Relaxed surfaces of Bi2Sn5O13 (P-1)

Miller indices refer to the conventional cell with roughly a = 7.9 Å, b = 4.0 Å, c = 18.3 Å, alpha = 90.0°, beta = 96.5°, gamma = 104.5°. A slab's termination, or an adsorbate's site, needn't be the most stable one. Unless it was free, the lattice is the bulk crystal's, which may come from another functional.

A (10-1) slab (8 Bi, 52 O and 20 Sn atoms), relaxed in r2SCAN+rVV10 with the first 40 atoms held:
80
Lattice="4.0104 0 0 1.991 19.203 0 0 0 29.6965" pbc="T T F"
O 2.012 11.472 11.458
Sn 3.955 3.95 11.685
Sn 4.059 17.64 11.741
O 1.939 3.533 11.802
O 2.053 17.254 11.915
O 3.948 1.949 12.269
Sn 1.942 1.563 12.443
O 4.062 15.67 12.382
Sn 2.046 15.253 12.499
O 3.989 7.731 12.726
O 2.555 13.453 13.292
O 4.003 18.904 13.337
Sn 2.016 11.515 13.453
O 4.051 4.675 13.61
O 4.032 11.067 13.557
Bi 2.52 6.067 14.039
O 2.041 9.496 14.021
Sn 4.055 9.094 14.182
O 1.953 2.043 14.443
O 2.069 15.636 14.517
Sn 1.991 0.134 15.33
O 3.856 7.307 15.253
O 1.846 12.197 15.487
Bi 3.203 13.889 15.511
O 1.963 18.921 15.477
Bi 0.723 3.168 15.886
O 2.081 4.86 15.911
O 3.955 17.339 15.92
O 4.08 9.75 16.144
Sn 1.936 16.923 16.068
O 1.858 1.421 16.88
O 1.974 15.014 16.954
Sn 3.882 7.963 17.216
O 1.885 7.561 17.376
Bi 1.407 10.99 17.358
O 3.905 5.99 17.84
O 3.886 12.382 17.787
Sn 1.911 5.542 17.944
O 1.372 3.603 18.106
O 1.914 17.356 18.06
O 3.949 4.029 7.158
O 4.122 17.647 7.292
O 2.04 1.77 7.985
Sn 4.069 2.326 8.11
O 3.458 14.615 8.285
Bi 5.041 15.977 8.254
Bi 2.878 5.243 8.637
O 4.039 0.346 8.66
O 4.27 6.77 8.83
O 2.057 11.806 8.813
Sn 4.013 19.01 8.763
O 3.923 3.525 9.714
O 4.122 17.168 9.788
O 3.97 9.658 9.917
Bi 3.363 13.155 9.873
Sn 1.947 10.192 9.969
O 1.978 8.238 10.597
O 1.869 14.474 10.626
Sn 3.986 7.638 10.659
O 1.986 0.309 10.817
O 3.277 5.749 11.075
O 3.967 9.307 18.732
Sn 1.92 1.775 18.904
Sn 1.933 15.511 19.017
O 3.919 1.265 19.07
O 3.937 15.026 19.192
Sn 3.915 13.04 19.673
Sn 5.907 18.505 19.687
O 1.921 13.521 19.789
O 3.902 19.05 19.77
O 1.825 5.789 19.952
O 1.916 16.776 20.606
O 2.132 2.767 20.675
Sn 3.945 9.53 20.684
O 3.978 11.487 20.869
Bi 0.707 4.188 21.067
O 1.943 9.082 21.095
Sn 1.969 7.033 21.566
O 3.953 7.578 21.575
O 1.798 5.312 22.53
